Computed properties of CaMg5Bi4 (P-3m1)

This crystal was modelled from CaMg5As4 (P-3m1; itself a constructed crystal) by replacing As by Bi.

How was it computed?
Structure relaxed by r2SCAN in the program VASP. Relaxed separately: PBEsol (VASP).

Computing times, on virtual CPUs of a shared Intel Xeon server
Method | k-points | One run
r2SCAN (VASP) | 7×7×2 | 4.2 min on 1 CPU
PBEsol (VASP) | 7×7×2 | 98 s on 1 CPU
rSCAN (VASP) | 7×7×2 | 3.3 min on 1 CPU
mBEEF (VASP) | 7×7×2 | 2.3 min on 2 CPUs
HSE06 (VASP) | 4×4×1 | 3.9 min on 2 CPUs
HSEsol (VASP) | 4×4×1 | 3.9 min on 2 CPUs
One run is the wall time to compute the 10-atom cell from scratch, at fixed geometry with those k-points, plus any analysis of its bands, orbitals and charges, which differs between methods.

Spin-orbit coupling is left out of the properties listed below, though the crystal holds Bi. For the thermal conductivity, force constants were fitted to randomly displaced supercells, with k-meshes of their own, for the phonons' Boltzmann equation with three-phonon, four-phonon and isotope scattering. The crystal is perfect, ordered and at its 0 K volume, and conduction and scattering by electrons are left out. With r2SCAN or PBEsol, half of about 90 measured crystals came within a fifth and nine in ten within a factor of 2, not counting the softest and most anharmonic, for which no value is given. Heat that tunnels between modes is added, by Wigner's formula. Where no program gave Born charges under r2SCAN, PBEsol's were used, which in eleven tests changed a value by up to 4%. Where vibrations are sensitive to thermal motion, as here, PBEsol has typically come out a sixth too low. A random alloy can conduct several times less than an ordered one, and tens of times less if its masses differ widely. A learned potential lacks long-range dipole forces, and is typically 10 to 25% from DFT.

Where are the atoms?
data_CaMg5Bi4
_symmetry_space_group_name_H-M 'P-3m1'
_symmetry_Int_Tables_number 164
_cell_length_a 4.702
_cell_length_b 4.702
_cell_length_c 15.112
_cell_angle_alpha 90
_cell_angle_beta 90
_cell_angle_gamma 120
loop_
_atom_site_label
_atom_site_fract_x
_atom_site_fract_y
_atom_site_fract_z
Mg1 0 0 0.5
Mg2 0.3333 0.6667 0.1923
Mg3 0.6667 0.3333 0.3208
Ca1 0 0 0
Bi1 0.3333 0.6667 0.3907
Bi2 0.6667 0.3333 0.1246

What does the calculation predict?
Property | Method and value
Band gap (eV) | r2SCAN gives 0.52, PBEsol gives 0.10
Formation energy (eV/atom) | r2SCAN gives −0.507, PBEsol gives −0.405
Volume per atom (Å³) | r2SCAN gives 28.93, PBEsol gives 28.49
Mean lattice thermal conductivity at 300 K (W/(m K)) | r2SCAN gives 1.33, PBEsol gives 1.52

In r2SCAN the gap is indirect; the valence edge is mainly Bi p.

What is known of its stability?
At 0 K, r2SCAN finds no imaginary vibration at the zone centre.